Relaxed surfaces of Ta (Pmma)

Miller indices refer to the conventional cell with roughly a = 10.9 Å, b = 4.7 Å, c = 2.9 Å. A slab's termination, or an adsorbate's site, needn't be the most stable one. Unless it was free, the lattice is the bulk crystal's, which may come from another functional.

A (410) slab (Ta40), relaxed in r2SCAN with the first 8 atoms held:
40
Lattice="2.8508 0 0 0 21.6873 0 0 0 24.3703" pbc="T T F"
Ta 1.947 0.025 12.148
Ta 0.904 10.869 12.148
Ta 0 2.715 12.185
Ta 0.904 5.404 12.223
Ta 1.991 8.136 12.185
Ta 0 13.558 12.185
Ta 1.947 16.248 12.223
Ta 0.86 18.98 12.185
Ta 1.836 0.01 7.601
Ta 2.807 2.629 7.587
Ta 0.242 5.486 7.605
Ta 1.941 8.167 7.592
Ta 1.015 10.854 7.601
Ta 0.044 13.473 7.587
Ta 2.608 16.33 7.605
Ta 0.91 19.01 7.592
Ta 1.9 4.066 9.795
Ta 1.044 6.828 9.813
Ta 0.061 9.5 9.831
Ta 0.951 14.909 9.795
Ta 1.807 17.672 9.813
Ta 2.79 20.343 9.831
Ta 0.887 1.346 9.854
Ta 1.964 12.19 9.854
Ta 1.964 4.083 14.516
Ta 0.061 6.773 14.539
Ta 0.887 14.927 14.516
Ta 2.79 17.617 14.539
Ta 0.951 1.363 14.575
Ta 1.044 9.445 14.557
Ta 1.9 12.207 14.575
Ta 1.807 20.288 14.557
Ta 0.044 2.8 16.783
Ta 1.015 5.419 16.769
Ta 1.941 8.106 16.779
Ta 0.242 10.787 16.766
Ta 2.807 13.644 16.783
Ta 1.836 16.263 16.769
Ta 0.91 18.95 16.779
Ta 2.608 21.63 16.766

A (010) slab (Ta24), relaxed in r2SCAN with the first 8 atoms held:
24
Lattice="2.8508 0 0 0 10.8511 0 0 0 26.6359" pbc="T T F"
Ta 0 0 12.144
Ta 0.86 2.713 12.144
Ta 0 5.426 12.144
Ta 1.991 8.138 12.144
Ta 1.947 1.313 14.492
Ta 1.947 4.113 14.492
Ta 0.904 6.739 14.492
Ta 0.904 9.538 14.492
Ta 0 0 7.548
Ta 0 5.426 7.548
Ta 0.893 2.713 7.551
Ta 1.958 8.138 7.551
Ta 1.906 1.315 9.798
Ta 1.906 4.111 9.798
Ta 0.945 6.74 9.798
Ta 0.945 9.536 9.798
Ta 0 0 16.812
Ta 0 5.426 16.812
Ta 0.87 2.713 16.883
Ta 1.981 8.138 16.883
Ta 2.041 1.277 19.083
Ta 2.041 4.149 19.083
Ta 0.81 6.703 19.083
Ta 0.81 9.574 19.083

A (111) slab (Ta80), relaxed in r2SCAN with the first 22 atoms held:
80
Lattice="5.4922 0 0 -2.5327 22.2427 0 0 0 26.7873" pbc="T T F"
Ta 1.537 3.576 11.483
Ta 3.017 14.698 11.483
Ta 4.012 4.76 12.205
Ta 0 15.881 12.205
Ta 0.996 5.943 12.927
Ta 2.476 17.065 12.927
Ta 0.057 0.311 13.247
Ta 1.537 11.432 13.247
Ta 2.979 1.74 13.271
Ta -1.033 12.862 13.271
Ta 4.012 10.054 13.394
Ta 0 21.175 13.394
Ta 3.566 7.246 13.517
Ta 0.996 8.675 13.541
Ta -0.446 18.367 13.517
Ta 2.476 19.796 13.541
Ta 0.057 3.042 13.86
Ta 1.537 14.164 13.86
Ta 2.533 4.226 14.582
Ta -1.48 15.347 14.582
Ta -0.484 5.41 15.305
Ta 0.996 16.531 15.305
Ta 2.927 17.055 7.758
Ta -0.123 18.305 8.493
Ta 3.001 1.425 8.62
Ta 0.452 2.793 8.615
Ta 3.81 7.257 8.597
Ta -0.988 12.51 8.618
Ta 1.962 13.977 8.621
Ta 0.009 0.126 8.704
Ta 1.525 11.214 8.713
Ta 0.005 21.037 8.732
Ta 4.068 9.874 8.757
Ta 2.535 19.54 8.765
Ta 1.07 8.431 8.853
Ta -1.017 15.285 9.1
Ta 2.989 4.16 9.183
Ta -0.023 5.27 9.786
Ta 1.476 16.436 9.843
Ta -1.611 17.621 10.617
Ta 2.419 6.488 10.666
Ta 1.541 0.865 10.911
Ta 4.467 2.31 10.858
Ta 3.022 11.973 10.911
Ta 0.45 13.409 10.851
Ta 0.032 10.619 11.029
Ta 1.491 21.739 11.008
Ta -0.431 7.809 11.102
Ta 2.53 9.243 11.099
Ta 1.023 18.956 11.138
Ta -1.504 20.368 11.094
Ta 1.51 1.152 15.649
Ta 0.003 10.865 15.688
Ta 2.963 12.298 15.685
Ta 1.504 21.982 15.694
Ta 2.5 9.488 15.759
Ta -1.491 20.611 15.779
Ta 2.083 6.698 15.936
Ta -0.49 8.134 15.877
Ta -1.934 17.797 15.929
Ta 0.992 19.242 15.876
Ta 0.114 13.62 16.121
Ta 4.143 2.486 16.17
Ta 1.056 3.671 16.944
Ta 2.556 14.837 17.001
Ta -0.456 15.948 17.605
Ta 3.549 4.822 17.687
Ta 1.463 11.676 17.934
Ta -0.002 0.568 18.023
Ta 3.956 10.233 18.03
Ta 1.007 8.893 18.074
Ta 2.523 19.982 18.083
Ta -0.005 21.313 18.056
Ta 0.571 6.131 18.166
Ta 3.521 7.597 18.169
Ta -1.277 12.85 18.191
Ta 2.08 17.315 18.172
Ta -0.468 18.682 18.167
Ta 2.656 1.802 18.294
Ta 5.098 3.052 19.029

A (211) slab (Ta40), relaxed in r2SCAN with the first 15 atoms held:
40
Lattice="5.4922 0 0 -2.5327 11.8952 0 0 0 25.5103" pbc="T T F"
Ta 3.955 6.963 11.058
Ta 3.017 3.934 11.392
Ta 1.033 8.121 11.896
Ta -1.537 9.517 12.205
Ta 0 4.949 12.336
Ta 1.48 10.897 12.336
Ta 1.537 0.382 12.468
Ta 4.459 1.778 12.777
Ta 2.476 5.965 13.281
Ta 1.537 2.936 13.615
Ta -0.446 7.123 14.118
Ta 2.476 8.518 14.428
Ta 4.012 3.951 14.559
Ta 0 9.899 14.559
Ta 3.017 11.279 14.691
Ta -1.454 10.168 7.668
Ta 1.404 11.403 7.899
Ta 1.49 0.962 7.995
Ta 4.459 2.24 8.142
Ta 2.943 6.945 8.089
Ta 1.958 3.747 8.424
Ta -0.098 7.932 8.837
Ta -1.025 4.911 9.138
Ta 2.525 9.106 9.643
Ta -0.084 10.502 10.011
Ta 5.462 0.004 10.121
Ta 1.497 5.927 10.089
Ta 2.992 1.367 10.274
Ta 0.433 2.789 10.505
Ta 2.997 0.776 15.024
Ta 1.034 5.011 15.487
Ta 0.144 2.004 15.76
Ta 3.642 6.122 16.339
Ta 0.917 7.512 16.594
Ta -1.497 8.913 16.709
Ta 2.692 3.013 16.788
Ta 1.462 10.183 16.912
Ta -1.025 11.615 17.108
Ta -0.373 4.02 17.484
Ta 4.23 0.817 17.593

A (510) slab (Ta96), relaxed in r2SCAN with the first 34 atoms held:
96
Lattice="2.8508 0 0 0 51.7174 0 0 0 26.7194" pbc="T T F"
Ta 0.86 9.66 11.39
Ta 0.86 35.519 11.39
Ta 1.947 6.943 11.675
Ta 1.947 32.801 11.675
Ta 0 4.261 11.882
Ta 0 30.12 11.882
Ta 0.904 1.58 12.089
Ta 0.904 27.438 12.089
Ta 1.991 24.72 12.375
Ta 1.991 50.579 12.375
Ta 0.904 22.002 12.66
Ta 0.904 47.861 12.66
Ta 0 19.321 12.867
Ta 0 45.18 12.867
Ta 1.947 16.639 13.074
Ta 1.947 42.498 13.074
Ta 0.86 13.922 13.36
Ta 0.86 39.78 13.36
Ta 1.947 11.204 13.645
Ta 1.947 37.062 13.645
Ta 0 8.522 13.852
Ta 0 34.381 13.852
Ta 0.904 5.841 14.059
Ta 0.904 31.699 14.059
Ta 1.991 3.123 14.345
Ta 1.991 28.981 14.345
Ta 0.904 0.405 14.63
Ta 0.904 26.264 14.63
Ta 0 23.582 14.837
Ta 0 49.441 14.837
Ta 1.947 20.9 15.044
Ta 1.947 46.759 15.044
Ta 0.86 18.183 15.33
Ta 0.86 44.041 15.33
Ta 0.93 1.037 7.651
Ta 1.944 50.206 7.809
Ta 1.898 24.241 7.881
Ta 0.281 21.681 8.085
Ta 0.127 47.531 8.063
Ta 2.85 18.813 8.292
Ta 2.803 44.668 8.289
Ta 1.824 16.214 8.547
Ta 1.799 42.065 8.545
Ta 0.888 13.521 8.784
Ta 0.869 39.377 8.781
Ta 2.54 10.864 9.046
Ta 2.502 36.706 9.051
Ta 2.843 8.027 9.31
Ta 0.005 33.885 9.303
Ta 0.922 5.434 9.515
Ta 0.957 31.278 9.546
Ta 1.928 2.714 9.66
Ta 1.842 28.615 9.731
Ta 0.023 0.012 9.942
Ta 0.099 25.889 9.882
Ta 0.992 49.057 10.142
Ta 1.067 23.203 10.168
Ta 1.935 20.444 10.368
Ta 1.872 46.299 10.365
Ta 0.896 17.744 10.669
Ta 0.868 43.595 10.665
Ta 2.779 15.06 10.886
Ta 2.762 40.915 10.884
Ta 1.763 12.398 11.122
Ta 1.743 38.257 11.121
Ta 1.743 15.444 15.599
Ta 1.763 41.304 15.598
Ta 2.762 12.787 15.836
Ta 2.779 38.642 15.833
Ta 0.868 10.106 16.054
Ta 0.896 35.958 16.05
Ta 1.872 7.403 16.354
Ta 1.935 33.258 16.352
Ta 0.992 4.644 16.577
Ta 1.067 30.499 16.551
Ta 0.023 1.972 16.777
Ta 0.099 27.813 16.838
Ta 1.842 25.087 16.989
Ta 1.928 50.987 17.059
Ta 0.957 22.424 17.174
Ta 0.922 48.268 17.205
Ta 0.005 19.817 17.416
Ta 2.843 45.675 17.409
Ta 2.502 16.996 17.668
Ta 2.54 42.838 17.673
Ta 0.869 14.325 17.938
Ta 0.888 40.181 17.935
Ta 1.799 11.637 18.174
Ta 1.824 37.488 18.173
Ta 2.803 9.034 18.43
Ta 2.85 34.889 18.428
Ta 0.281 32.021 18.635
Ta 0.127 6.171 18.657
Ta 1.898 29.461 18.838
Ta 1.944 3.496 18.91
Ta 0.93 0.948 19.068

A (310) slab (Ta64), relaxed in r2SCAN with the first 22 atoms held:
64
Lattice="2.8508 0 0 0 35.5573 0 0 0 26.3607" pbc="T T F"
Ta 0.904 15.118 11.355
Ta 0.904 32.897 11.355
Ta 0 0 11.748
Ta 0 17.779 11.748
Ta 1.947 2.661 12.14
Ta 1.947 20.439 12.14
Ta 0.86 5.374 12.464
Ta 0.86 23.153 12.464
Ta 1.947 8.088 12.788
Ta 1.947 25.867 12.788
Ta 0 10.749 13.18
Ta 0 28.527 13.18
Ta 0.904 13.409 13.573
Ta 0.904 31.188 13.573
Ta 1.991 16.123 13.897
Ta 1.991 33.902 13.897
Ta 0.904 1.058 14.22
Ta 0.904 18.837 14.22
Ta 0 3.719 14.613
Ta 0 21.497 14.613
Ta 1.947 6.379 15.005
Ta 1.947 24.158 15.005
Ta 2.707 3.409 7.651
Ta 0.896 5.985 7.94
Ta 1.017 23.807 8.027
Ta 1.819 8.656 8.284
Ta 1.953 26.411 8.295
Ta 0.021 11.257 8.607
Ta 0.035 29.034 8.62
Ta 0.038 14.114 8.983
Ta 0.044 31.894 8.982
Ta 1.853 16.74 9.336
Ta 1.939 34.508 9.308
Ta 0.881 1.635 9.571
Ta 0.958 19.384 9.659
Ta 2.367 22.104 9.889
Ta 1.793 4.372 9.966
Ta 2.785 7.037 10.322
Ta 0.066 24.844 10.359
Ta 0.894 9.692 10.694
Ta 0.956 27.476 10.698
Ta 1.866 12.398 10.978
Ta 1.871 30.182 10.98
Ta 0.979 9.094 15.381
Ta 0.985 26.878 15.383
Ta 1.895 11.8 15.663
Ta 1.957 29.584 15.666
Ta 2.785 14.432 16.002
Ta 0.066 32.239 16.038
Ta 1.058 34.904 16.395
Ta 0.483 17.172 16.472
Ta 1.893 19.892 16.702
Ta 1.97 2.083 16.79
Ta 0.998 22.536 17.025
Ta 0.912 4.768 17.052
Ta 2.807 7.382 17.379
Ta 2.813 25.162 17.377
Ta 2.816 10.241 17.74
Ta 2.83 28.019 17.753
Ta 0.898 12.865 18.066
Ta 1.032 30.62 18.077
Ta 1.834 15.469 18.334
Ta 1.955 33.291 18.42
Ta 0.143 0.31 18.71

A (301) slab (Ta80), relaxed in r2SCAN with the first 22 atoms held:
80
Lattice="9.3887 0 0 0 13.8162 0 0 0 26.0948" pbc="T T F"
Ta 2.347 12.523 11.212
Ta 7.042 12.523 11.212
Ta 0 10.287 11.928
Ta 4.694 10.287 11.928
Ta 2.347 8.051 12.644
Ta 7.042 8.051 12.644
Ta 2.347 0.906 12.945
Ta 7.042 0.906 12.945
Ta 0 12.95 12.932
Ta 4.694 12.95 12.932
Ta 0 2.497 13.047
Ta 4.694 2.497 13.047
Ta 2.347 4.087 13.15
Ta 7.042 4.087 13.15
Ta 0 5.859 13.163
Ta 4.694 5.859 13.163
Ta 2.347 10.759 13.451
Ta 7.042 10.759 13.451
Ta 0 8.522 14.167
Ta 4.694 8.522 14.167
Ta 2.347 6.286 14.883
Ta 7.042 6.286 14.883
Ta 0 13.649 7.702
Ta 2.258 11.396 8.289
Ta 7.131 11.396 8.289
Ta 0 2.575 8.585
Ta 4.694 2.659 8.627
Ta 2.364 4.347 8.584
Ta 7.025 4.347 8.584
Ta 0 5.915 8.664
Ta 4.694 5.909 8.681
Ta 0 9.324 8.716
Ta 2.349 7.549 8.802
Ta 7.04 7.549 8.802
Ta 4.694 9.41 8.756
Ta 2.312 0.385 8.946
Ta 7.077 0.385 8.946
Ta 4.694 12.041 9.626
Ta 0 12.001 9.742
Ta 2.353 9.798 10.392
Ta 7.036 9.798 10.392
Ta 0 0.842 10.662
Ta 4.694 0.891 10.69
Ta 2.349 2.592 10.703
Ta 7.04 2.592 10.703
Ta 0 4.206 10.815
Ta 4.694 4.211 10.84
Ta 2.343 5.832 10.925
Ta 7.045 5.832 10.925
Ta 0 7.614 10.871
Ta 4.694 7.622 10.87
Ta 0 11.187 15.224
Ta 4.694 11.195 15.224
Ta 2.351 12.978 15.17
Ta 7.038 12.978 15.17
Ta 0 0.782 15.255
Ta 4.694 0.787 15.28
Ta 2.346 2.401 15.392
Ta 7.043 2.401 15.392
Ta 0 4.102 15.405
Ta 4.694 4.151 15.433
Ta 2.341 9.011 15.703
Ta 7.048 9.011 15.703
Ta 4.694 6.808 16.353
Ta 0 6.768 16.468
Ta 2.383 4.608 17.149
Ta 7.006 4.608 17.149
Ta 0 9.399 17.339
Ta 2.345 11.261 17.292
Ta 7.043 11.261 17.292
Ta 4.694 9.486 17.378
Ta 0 12.9 17.414
Ta 4.694 12.894 17.43
Ta 2.33 0.646 17.511
Ta 7.058 0.646 17.511
Ta 0 2.334 17.468
Ta 4.694 2.418 17.51
Ta 2.437 7.413 17.806
Ta 6.952 7.413 17.806
Ta 4.694 5.16 18.393

A (201) slab (Ta40), relaxed in r2SCAN with the first 14 atoms held:
40
Lattice="4.6944 0 0 0 12.2578 0 0 0 26.9059" pbc="T T F"
Ta 0 4.803 11.385
Ta 0 10.932 11.385
Ta 2.347 3.22 11.574
Ta 0 1.476 11.885
Ta 2.347 8.864 12.497
Ta 2.347 11.674 12.796
Ta 0 6.804 13.408
Ta 2.347 5.06 13.719
Ta 0 3.477 13.908
Ta 0 9.606 13.908
Ta 2.347 1.894 14.098
Ta 0 0.15 14.409
Ta 2.347 7.538 15.021
Ta 2.347 10.348 15.319
Ta 2.347 11.358 7.64
Ta 2.347 1.806 7.846
Ta 0 9.477 8.44
Ta 2.347 7.675 8.775
Ta 0 0.034 8.855
Ta 0 6.088 8.915
Ta 2.347 4.496 9.074
Ta 0 2.824 9.359
Ta 2.347 10.177 9.961
Ta 2.347 0.731 10.281
Ta 0 8.111 10.827
Ta 2.347 6.367 11.191
Ta 0 5.519 15.934
Ta 2.347 3.77 16.197
Ta 0 2.223 16.405
Ta 0 8.264 16.441
Ta 2.347 0.622 16.539
Ta 0 11.073 16.937
Ta 2.347 6.116 17.61
Ta 2.347 8.863 17.964
Ta 0 4.205 18.342
Ta 2.347 2.504 18.615
Ta 0 0.926 18.805
Ta 2.347 11.513 18.821
Ta 0 7.11 18.898
Ta 0 9.845 19.276

A (510) slab (Ta48), relaxed in r2SCAN with the first 18 atoms held:
48
Lattice="2.8508 0 0 0 25.8587 0 0 0 26.4338" pbc="T T F"
Ta 1.991 11.937 11.104
Ta 0.904 9.219 11.39
Ta 0 6.538 11.597
Ta 1.947 3.856 11.804
Ta 0.86 1.138 12.089
Ta 1.947 24.279 12.375
Ta 0 21.598 12.582
Ta 0.904 18.916 12.789
Ta 1.991 16.198 13.074
Ta 0.904 13.48 13.36
Ta 0 10.799 13.567
Ta 1.947 8.117 13.773
Ta 0.86 5.399 14.059
Ta 1.947 2.682 14.345
Ta 0 0 14.552
Ta 0.904 23.177 14.758
Ta 1.991 20.459 15.044
Ta 0.904 17.741 15.33
Ta 0.961 0.661 7.598
Ta 2.583 23.956 7.8
Ta 2.844 21.087 8.009
Ta 1.031 18.49 8.262
Ta 1.962 15.797 8.499
Ta 0.318 13.135 8.763
Ta 2.85 10.302 9.018
Ta 1.894 7.699 9.261
Ta 1.014 5.03 9.45
Ta 2.754 2.307 9.599
Ta 1.791 25.479 9.882
Ta 0.917 22.72 10.084
Ta 1.946 20.017 10.39
Ta 0.074 17.334 10.6
Ta 1.092 14.674 10.837
Ta 2.847 15.055 15.543
Ta 1.935 12.379 15.765
Ta 0.961 9.674 16.075
Ta 1.865 6.92 16.292
Ta 2.832 4.246 16.493
Ta 0.926 1.545 16.775
Ta 1.922 24.688 16.916
Ta 0.078 22.088 17.123
Ta 0.067 19.24 17.422
Ta 1.85 16.601 17.656
Ta 0.966 13.919 17.882
Ta 2.831 11.304 18.136
Ta 2.746 8.432 18.377
Ta 0.91 5.766 18.626
Ta 1.924 3.219 18.785

A (310) slab (Ta32), relaxed in r2SCAN with the first 12 atoms held:
32
Lattice="2.8508 0 0 0 17.7787 0 0 0 25.9683" pbc="T T F"
Ta 1.991 12.404 11.031
Ta 0.904 15.118 11.355
Ta 0 0 11.748
Ta 1.947 2.661 12.14
Ta 0.86 5.374 12.464
Ta 1.947 8.088 12.788
Ta 0 10.749 13.18
Ta 0.904 13.409 13.573
Ta 1.991 16.123 13.897
Ta 0.904 1.058 14.22
Ta 0 3.719 14.613
Ta 1.947 6.379 15.005
Ta 2.725 3.413 7.648
Ta 0.921 5.99 7.943
Ta 1.859 8.664 8.294
Ta 0.128 11.273 8.634
Ta 0.052 14.114 8.992
Ta 1.947 16.728 9.298
Ta 0.879 1.629 9.572
Ta 1.804 4.371 9.963
Ta 2.81 7.04 10.324
Ta 0.946 9.7 10.708
Ta 0.964 9.091 15.385
Ta 1.883 11.798 15.671
Ta 2.77 14.429 16.004
Ta 0.437 17.183 16.461
Ta 1.886 2.106 16.702
Ta 0.992 4.754 17.017
Ta 2.814 7.371 17.385
Ta 2.796 10.238 17.743
Ta 0.886 12.87 18.067
Ta 1.817 15.48 18.331

A (100) slab (Ta16), relaxed in r2SCAN with the first 6 atoms held:
16
Lattice="2.8508 0 0 0 9.3887 0 0 0 25.7511" pbc="T T F"
Ta 1.947 2.347 11.563
Ta 1.947 7.042 11.563
Ta 0 0 12.876
Ta 0 4.694 12.876
Ta 0.904 2.347 14.189
Ta 0.904 7.042 14.189
Ta 1.955 0 7.757
Ta 0.051 2.278 8.906
Ta 0.051 7.111 8.906
Ta 0.995 4.694 10.155
Ta 1.004 0 10.279
Ta 1.847 4.694 15.472
Ta 1.856 0 15.596
Ta 2.8 2.417 16.845
Ta 2.8 6.972 16.845
Ta 0.895 4.694 17.994

A (130) slab (Ta112), relaxed in r2SCAN with the first 42 atoms held:
112
Lattice="2.8508 0 0 0 65.7802 0 0 0 25.7414" pbc="T T F"
Ta 0 16.78 10.935
Ta 0 49.67 10.935
Ta 0.904 31.926 11.122
Ta 0.904 64.816 11.122
Ta 0.86 14.095 11.322
Ta 0.86 46.985 11.322
Ta 0.904 29.155 11.522
Ta 0.904 62.045 11.522
Ta 0 11.41 11.709
Ta 0 44.3 11.709
Ta 1.947 26.556 11.897
Ta 1.947 59.446 11.897
Ta 1.991 8.725 12.096
Ta 1.991 41.615 12.096
Ta 1.947 23.785 12.296
Ta 1.947 56.675 12.296
Ta 0 6.04 12.483
Ta 0 38.93 12.483
Ta 0.904 21.185 12.671
Ta 0.904 54.076 12.671
Ta 0.86 3.355 12.871
Ta 0.86 36.245 12.871
Ta 0.904 18.415 13.07
Ta 0.904 51.305 13.07
Ta 0 0.67 13.258
Ta 0 33.56 13.258
Ta 1.947 15.815 13.445
Ta 1.947 48.706 13.445
Ta 1.991 30.875 13.645
Ta 1.991 63.765 13.645
Ta 1.947 13.045 13.845
Ta 1.947 45.935 13.845
Ta 0 28.19 14.032
Ta 0 61.08 14.032
Ta 0.904 10.445 14.22
Ta 0.904 43.336 14.22
Ta 0.86 25.505 14.419
Ta 0.86 58.395 14.419
Ta 0.904 7.675 14.619
Ta 0.904 40.565 14.619
Ta 0 22.82 14.807
Ta 0 55.71 14.807
Ta 2.08 7.965 7.671
Ta 2.116 23.111 7.848
Ta 2.111 56.001 7.851
Ta 0.235 5.434 7.974
Ta 2.504 38.192 8.026
Ta 0.895 20.602 8.147
Ta 0.887 53.493 8.15
Ta 0.89 2.66 8.344
Ta 0.865 35.642 8.347
Ta 0.793 17.739 8.526
Ta 0.794 50.624 8.526
Ta 2.735 0.028 8.701
Ta 0.055 32.911 8.717
Ta 2.043 15.188 8.896
Ta 2.041 48.083 8.897
Ta 1.94 30.233 9.103
Ta 1.937 63.113 9.097
Ta 2.007 12.381 9.269
Ta 2.022 45.279 9.311
Ta 2.8 27.565 9.438
Ta 2.792 60.452 9.442
Ta 0.59 9.783 9.516
Ta 0.833 42.742 9.648
Ta 0.897 24.869 9.736
Ta 0.889 57.76 9.74
Ta 1.124 7.016 10.033
Ta 0.897 39.933 9.951
Ta 0.051 22.178 10.213
Ta 0.047 55.069 10.215
Ta 2.111 4.339 10.343
Ta 1.71 37.338 10.411
Ta 2.009 19.463 10.505
Ta 2.006 52.351 10.505
Ta 2.035 34.577 10.725
Ta 1.78 1.605 10.771
Ta 2.035 5.023 15.016
Ta 1.78 37.995 14.971
Ta 2.009 20.137 15.236
Ta 2.006 53.03 15.236
Ta 1.71 2.262 15.33
Ta 2.111 35.261 15.398
Ta 0.051 17.422 15.528
Ta 0.047 50.312 15.526
Ta 1.124 32.584 15.708
Ta 0.897 65.447 15.791
Ta 0.897 14.731 16.005
Ta 0.889 47.62 16.002
Ta 0.833 62.638 16.093
Ta 0.59 29.817 16.226
Ta 2.8 12.035 16.304
Ta 2.792 44.928 16.3
Ta 2.022 60.102 16.43
Ta 2.007 27.219 16.472
Ta 1.94 9.367 16.638
Ta 1.937 42.268 16.644
Ta 2.043 24.412 16.845
Ta 2.041 57.298 16.844
Ta 0.055 6.689 17.024
Ta 2.735 39.572 17.041
Ta 0.793 21.861 17.215
Ta 0.794 54.756 17.215
Ta 0.865 3.958 17.394
Ta 0.89 36.941 17.397
Ta 0.895 18.998 17.595
Ta 0.887 51.888 17.592
Ta 2.504 1.409 17.715
Ta 0.235 34.166 17.768
Ta 2.116 16.49 17.893
Ta 2.111 49.38 17.891
Ta 2.08 31.635 18.07

A (111) slab (Ta40), relaxed in r2SCAN with the first 14 atoms held:
40
Lattice="5.4922 0 0 1.4797 11.1213 0 0 0 26.0649" pbc="T T F"
Ta 4.459 2.274 10.893
Ta 5.492 10.587 11.016
Ta 5.046 7.78 11.139
Ta 2.476 9.209 11.163
Ta 1.537 3.576 11.483
Ta 4.012 4.76 12.205
Ta 0.996 5.943 12.927
Ta 0.057 0.311 13.247
Ta 2.979 1.74 13.271
Ta 4.012 10.054 13.394
Ta 3.566 7.246 13.517
Ta 6.488 8.675 13.541
Ta 5.549 3.042 13.86
Ta 2.533 4.226 14.582
Ta 1.455 5.912 7.751
Ta 3.909 7.145 8.481
Ta 3.015 1.354 8.635
Ta 0.466 2.832 8.638
Ta 5.501 0.091 8.722
Ta 3.99 9.873 8.75
Ta 6.545 8.393 8.78
Ta 2.991 4.136 9.104
Ta 5.492 5.29 9.84
Ta 2.414 6.47 10.596
Ta 1.535 0.838 10.919
Ta 5.027 5.405 15.321
Ta 1.489 1.178 15.68
Ta 5.498 10.862 15.695
Ta 2.509 9.488 15.754
Ta 2.087 6.67 15.926
Ta 5.01 8.123 15.87
Ta 4.132 2.499 16.121
Ta 1.078 3.713 17.008
Ta 3.559 4.825 17.621
Ta 5.484 0.571 17.936
Ta 3.95 10.22 18.02
Ta 6.519 8.899 18.064
Ta 2.732 1.717 18.193
Ta 6.114 6.212 18.171
Ta 3.544 7.545 18.159

A (130) slab (Ta56), relaxed in r2SCAN with the first 22 atoms held:
56
Lattice="2.8508 0 0 0 32.8901 0 0 0 25.5416" pbc="T T F"
Ta 1.947 1.635 10.747
Ta 0 16.78 10.935
Ta 0.904 31.926 11.122
Ta 0.86 14.095 11.322
Ta 0.904 29.155 11.522
Ta 0 11.41 11.709
Ta 1.947 26.556 11.897
Ta 1.991 8.725 12.096
Ta 1.947 23.785 12.296
Ta 0 6.04 12.483
Ta 0.904 21.185 12.671
Ta 0.86 3.355 12.871
Ta 0.904 18.415 13.07
Ta 0 0.67 13.258
Ta 1.947 15.815 13.445
Ta 1.991 30.875 13.645
Ta 1.947 13.045 13.845
Ta 0 28.19 14.032
Ta 0.904 10.445 14.22
Ta 0.86 25.505 14.419
Ta 0.904 7.675 14.619
Ta 0 22.82 14.807
Ta 2.026 7.969 7.654
Ta 2.11 23.112 7.85
Ta 0.126 5.436 7.97
Ta 0.893 20.603 8.147
Ta 0.931 2.704 8.344
Ta 0.792 17.739 8.525
Ta 2.85 0.026 8.7
Ta 2.042 15.188 8.896
Ta 1.93 30.239 9.098
Ta 2.014 12.381 9.27
Ta 2.79 27.568 9.443
Ta 0.6 9.787 9.512
Ta 0.885 24.869 9.738
Ta 1.067 7.023 10.028
Ta 0.048 22.178 10.214
Ta 1.968 4.405 10.359
Ta 2.008 19.463 10.505
Ta 2.041 5.019 15.019
Ta 2.007 20.14 15.237
Ta 1.71 2.263 15.329
Ta 0.05 17.422 15.527
Ta 0.878 32.558 15.785
Ta 0.895 14.73 16.004
Ta 0.844 29.748 16.093
Ta 2.801 12.034 16.304
Ta 2.021 27.212 16.431
Ta 1.942 9.367 16.638
Ta 2.04 24.407 16.845
Ta 0.062 6.686 17.024
Ta 0.794 21.866 17.215
Ta 0.864 3.951 17.396
Ta 0.889 18.999 17.593
Ta 2.49 1.404 17.715
Ta 2.117 16.49 17.892

A (321) slab (Ta56), relaxed in r2SCAN with the first 22 atoms held:
56
Lattice="7.3854 0 0 -0.7831 12.1366 0 0 0 25.7225" pbc="T T F"
Ta 4.391 8.785 11.208
Ta 3.648 1.047 11.416
Ta 0.794 2.608 11.426
Ta 5.185 4.039 11.5
Ta 2.19 5.471 11.575
Ta 6.721 7.031 11.584
Ta 5.196 11.43 11.792
Ta 0 9.702 12.31
Ta 2.19 7.974 12.828
Ta 1.447 0.235 13.037
Ta 5.979 1.796 13.046
Ta 2.984 3.228 13.12
Ta -0.011 4.659 13.195
Ta 4.521 6.22 13.204
Ta 2.995 10.618 13.412
Ta 5.185 8.89 13.93
Ta -0.011 7.162 14.449
Ta 3.778 0.985 14.666
Ta 0.783 2.416 14.74
Ta 5.849 11.561 14.657
Ta 5.174 3.847 14.815
Ta 2.32 5.408 14.824
Ta -0.481 12.057 7.737
Ta 1.565 10.261 8.12
Ta 0.701 2.624 8.374
Ta 5.16 4.186 8.396
Ta 2.194 5.611 8.446
Ta 3.83 8.637 8.514
Ta 2.942 0.833 8.587
Ta 6.611 7.042 8.551
Ta 4.347 11.274 9.08
Ta 6.582 9.636 9.54
Ta 5.805 1.812 9.69
Ta 2.974 3.382 9.817
Ta 0.001 4.825 9.866
Ta 4.407 6.272 9.929
Ta 1.526 7.829 9.933
Ta 0.811 0.075 10.274
Ta 2.215 10.495 10.727
Ta 0.814 9.803 15
Ta 2.974 8.072 15.493
Ta 5.123 6.374 16.246
Ta 1.528 0.162 16.336
Ta 3.646 10.754 16.321
Ta 5.963 1.664 16.366
Ta 3.032 3.088 16.437
Ta 0.161 4.596 16.476
Ta 6.04 9.102 16.64
Ta 0.794 7.331 17.159
Ta 2.779 5.6 17.584
Ta 1.396 9.916 17.705
Ta 5.889 11.625 17.743
Ta 3.771 0.846 17.783
Ta 0.822 2.284 17.836
Ta 5.304 3.873 17.818
Ta 3.692 8.242 17.994
